Relaxed structures: I41/amd HfSiO4(101) on P42/nmc HfO2(100)

2 cells of HfSiO4(101) on 3 of HfO2(100), with [010] along [011]; the film is strained by −0.5% and −4.7% in the plane and +1.8% along its normal. The learned potential PET-MAD placed the film on the substrate, for up to three pairs of terminations. DFT then relaxed up to 6 Å on each side of the interface, with the rest of the substrate held and the rest of the film rigid, and the same atoms of each slab alone.

The strained slab of I41/amd HfSiO4(101) alone (20 Hf, 80 O and 20 Si atoms), relaxed in r2SCAN+rVV10:
120
Lattice="3.5642 5.1523 0 -7.1284 5.1523 0 0 0 34.56" pbc="T T F"
O -2.885 2.272 6.695
O -1.478 4.297 6.686
O -4.667 7.424 6.695
O -3.26 9.45 6.685
Hf -5.492 5.684 6.986
Hf -0.146 5.684 6.985
O -0.054 1.712 7.311
O -1.836 6.864 7.311
Si -2.637 3.605 7.551
Si -4.419 8.757 7.55
O -3.973 4.563 7.674
O 1.374 4.563 7.674
Si 0.067 1.643 8.871
Si -1.715 6.795 8.871
O -5.727 5.84 9.013
O -0.38 5.84 9.013
O -2.462 3.468 9.216
O -4.244 8.62 9.216
O -1.143 1.056 9.735
O 0.193 2.991 9.724
O -2.925 6.208 9.735
O -1.589 8.143 9.724
Hf -4.253 4.749 10.029
Hf 1.093 4.749 10.029
Hf -1.537 2.77 11.066
Hf -3.319 7.922 11.066
O -4.659 6.464 11.448
O 0.687 6.464 11.448
O -6.007 4.553 11.454
O -0.661 4.553 11.454
O -3.293 4.036 11.701
O 2.053 4.036 11.701
O -0.091 1.753 12.221
O -1.873 6.905 12.221
Si -5.941 5.941 12.273
Si -0.595 5.941 12.273
Si -3.156 3.95 13.313
Si 2.19 3.95 13.313
O -1.883 2.979 13.367
O -3.666 8.131 13.367
O -5.778 5.832 13.876
O -0.432 5.832 13.876
O -3.081 5.332 14.145
O 2.266 5.332 14.145
O -4.394 3.405 14.18
O 0.952 3.405 14.18
Hf -0.43 1.971 14.495
Hf -2.212 7.123 14.495
Hf -4.766 5.099 15.584
Hf 0.581 5.099 15.584
O -2.111 1.735 15.939
O -0.808 3.669 15.894
O -3.894 6.888 15.939
O -2.59 8.822 15.894
O 0.586 1.244 16.204
O -1.196 6.396 16.204
O -3.318 4.085 16.714
O 2.029 4.085 16.714
Si -2.039 3.12 16.766
Si -3.822 8.273 16.766
Si 0.746 1.13 17.806
Si -1.037 6.282 17.806
O -5.11 5.311 17.86
O 0.236 5.311 17.86
O -1.876 3.012 18.368
O -3.658 8.164 18.368
O 0.821 2.512 18.638
O -0.961 7.664 18.638
O -0.492 0.584 18.672
O -2.274 5.737 18.672
Hf -3.656 4.303 18.988
Hf 1.69 4.303 18.988
Hf -0.864 2.278 20.077
Hf -2.646 7.431 20.077
O -5.338 4.067 20.432
O 0.008 4.067 20.432
O -4.034 6.001 20.387
O 1.312 6.001 20.387
O -2.64 3.576 20.697
O -4.423 8.728 20.697
O 0.584 1.264 21.206
O -1.198 6.417 21.206
Si -5.266 5.452 21.259
Si 0.08 5.452 21.259
Si -2.481 3.462 22.299
Si -4.263 8.614 22.299
O -1.208 2.491 22.352
O -2.99 7.643 22.352
O -5.103 5.344 22.861
O 0.244 5.344 22.861
O -3.76 2.933 23.12
O 1.586 2.933 23.12
O -2.407 4.842 23.124
O 2.939 4.842 23.124
Hf 0.251 1.472 23.509
Hf -1.531 6.624 23.509
Hf -4.165 4.648 24.549
Hf 1.182 4.648 24.549
O -0.135 3.176 24.845
O -1.917 8.328 24.845
O -1.466 1.244 24.86
O -3.248 6.397 24.86
O -5.935 5.915 25.34
O -0.589 5.915 25.34
O -2.684 3.548 25.556
O -4.466 8.7 25.556
Si -1.349 2.596 25.71
Si -3.131 7.749 25.71
O -4.446 4.825 26.902
O 0.9 4.825 26.902
Si -5.779 5.787 27.012
Si -0.433 5.787 27.012
O -1.231 2.534 27.271
O -3.013 7.686 27.271
Hf -2.921 3.706 27.581
Hf 2.425 3.706 27.581
O -6.947 5.103 27.864
O -1.6 5.103 27.864
O -5.536 7.123 27.855
O -0.19 7.123 27.855
